Crystal record: ZnCdI4 (P2221)

This crystal was modelled from ZnAt2 (I-42d; itself a constructed crystal) by making a 2 + 2 superlattice of Zn and Cd (001) planes, then replacing At by I.

The geometry is from r2SCAN (our DFT code, 620 eV cutoff) under symmetry constraints. Single-point runs followed with the hybrid HSE06 (our DFT code). Values from PBEsol (our DFT code) follow a separate relaxation.

Computing times, on virtual CPUs of a shared AMD EPYC server
Method | k-points | One run
r2SCAN (our DFT code) | 4×4×2 | 77 s on 2 CPUs
PBEsol (our DFT code) | 4×4×2 | 58 s on 2 CPUs
r2SCAN+D3(BJ)-ATM (our DFT code) | 4×4×2 | 45 s on 2 CPUs
OFR2 (VASP) | 4×4×2 | not given
HSE06 (our DFT code) | 2×2×1 | 56 s on 2 CPUs
DD-RSH-CAM (VASP) | 2×2×1 | not given
One run is the wall time to compute the 12-atom cell from scratch, at fixed geometry with those k-points, plus any analysis of its bands, orbitals and charges, which differs between methods. One run of DD-RSH-CAM (VASP) leaves out the run for its permittivity.

Spin-orbit coupling is left out of the properties listed below, though the crystal holds I. The formation energy's elemental references include the I2 molecule.

The crystal is orthorhombic (P2221). Its primitive cell in fractional coordinates:
a, b, c = 6.407, 6.448, 11.991 Å; α, β, γ = 90°, 90°, 90°
Cd 0 0.5 0.7575
Cd 0.5 0.5 0.4925
Zn 0.5 0 0.2424
Zn 0 0 0.0076
I 0.75 0.2394 0.625
I 0.25 0.7603 0.125
I 0.2493 0.2361 0.8884
I 0.7493 0.7639 0.3616
I 0.25 0.7606 0.625
I 0.75 0.2397 0.125
I 0.7507 0.7639 0.8884
I 0.2507 0.2361 0.3616

Zn has 4 I at 2.63 Å; Cd has 4 I at 2.81 Å.

At 0 K, r2SCAN finds a vibration that is very soft or unstable.

Property | r2SCAN | HSE06 | PBEsol
Band gap (eV) | 3.14 | 3.67 | 2.52
Formation energy (eV/atom) | −0.871 | n/a | −0.763
Volume per atom (Å³) | 41.28 | n/a | 38.80
Harmonic-mean electron mass (m_e) | 0.390 | n/a | n/a
Harmonic-mean hole mass (m_e) | 0.80 | n/a | n/a

In r2SCAN the gap is direct; the valence edge is mainly I p; the conduction edge is mainly Cd s and I p.